Relaxed structures: Fr2AgBiCl6

One point defect at a time was put into Fr2AgBiCl6: Cl vacancy; Fr vacancy. The perfect cell has 30 atoms. Its lattice was held, and the atoms relaxed.

Fr2AgBiCl6 (Fm-3m), relaxed in PBEsol:
{"group": "Fm-3m", "cell": {"a": 10.712}, "sites": [["Ag", "4a", 0, 0, 0], ["Bi", "4b", 0, 0, 0.5], ["Cl", "24e", 0, 0, 0.2478], ["Fr", "8c", 0.25, 0.25, 0.25]]}

A neutral Cl vacancy in Fr2AgBiCl6 (Fm-3m), 30-atom cell, spin-polarized, relaxed in r2SCAN:
{"group": "Fmm2", "cell": {"a": 10.861, "b": 32.584, "c": 10.861}, "sites": [["Ag", "4a", 0, 0, 0.3497], ["Ag", "8c", 0, 0.1664, 0.8298], ["Bi", "4a", 0, 0, 0.8651], ["Bi", "8c", 0, 0.1662, 0.3265], ["Cl", "4a", 0, 0, 0.5845], ["Cl", "8c", 0, 0.0819, 0.3098], ["Cl", "8c", 0, 0.0837, 0.8531], ["Cl", "8c", 0, 0.1648, 0.5802], ["Cl", "8c", 0, 0.1696, 0.0802], ["Cl", "8c", 0, 0.2492, 0.3307], ["Cl", "8d", 0.249, 0, 0.3364], ["Cl", "16e", 0.2499, 0.1665, 0.33], ["Fr", "8b", 0.25, 0.25, 0.0799], ["Fr", "16e", 0.2351, 0.0827, 0.5855]]}

A neutral Cl vacancy in Fr2AgBiCl6 (Fm-3m), 30-atom cell, spin-polarized, relaxed in PBEsol:
{"group": "Fmm2", "cell": {"a": 10.712, "b": 32.136, "c": 10.712}, "sites": [["Ag", "4a", 0, 0, 0.3513], ["Ag", "8c", 0, 0.1665, 0.8297], ["Bi", "4a", 0, 0, 0.8634], ["Bi", "8c", 0, 0.166, 0.3265], ["Cl", "4a", 0, 0, 0.5869], ["Cl", "8c", 0, 0.0809, 0.3099], ["Cl", "8c", 0, 0.0842, 0.8531], ["Cl", "8c", 0, 0.1643, 0.5822], ["Cl", "8c", 0, 0.1699, 0.0778], ["Cl", "8c", 0, 0.25, 0.8304], ["Cl", "8d", 0.2469, 0, 0.3357], ["Cl", "16e", 0.2479, 0.1664, 0.8302], ["Fr", "8b", 0.25, 0.25, 0.0799], ["Fr", "16e", 0.2355, 0.0827, 0.5855]]}

A neutral Fr vacancy in Fr2AgBiCl6 (Fm-3m), 30-atom cell, relaxed in r2SCAN:
{"group": "I-4m2", "cell": {"a": 7.68, "c": 32.584}, "sites": [["Ag", "2d", 0, 0.5, 0.75], ["Ag", "4f", 0, 0.5, 0.0818], ["Bi", "2c", 0, 0.5, 0.25], ["Bi", "4f", 0, 0.5, 0.5816], ["Cl", "4f", 0, 0.5, 0.1665], ["Cl", "4f", 0, 0.5, 0.5004], ["Cl", "4f", 0, 0.5, 0.6671], ["Cl", "8h", 0.2494, 0.2506, 0.25], ["Cl", "16j", 0.2451, 0.2457, 0.5854], ["Fr", "2b", 0, 0, 0.5], ["Fr", "4e", 0, 0, 0.1642], ["Fr", "4e", 0, 0, 0.3338]]}

A neutral Fr vacancy in Fr2AgBiCl6 (Fm-3m), 30-atom cell, relaxed in PBEsol:
{"group": "I-4m2", "cell": {"a": 7.575, "c": 32.136}, "sites": [["Ag", "2a", 0, 0, 0], ["Ag", "4e", 0, 0, 0.3321], ["Bi", "2b", 0, 0, 0.5], ["Bi", "4e", 0, 0, 0.1684], ["Cl", "4e", 0, 0, 0.0824], ["Cl", "4e", 0, 0, 0.2506], ["Cl", "4e", 0, 0, 0.4159], ["Cl", "8g", 0.2483, 0.2483, 0], ["Cl", "16j", 0.2431, 0.2532, 0.6642], ["Fr", "2d", 0, 0.5, 0.75], ["Fr", "4f", 0, 0.5, 0.0855], ["Fr", "4f", 0, 0.5, 0.5837]]}
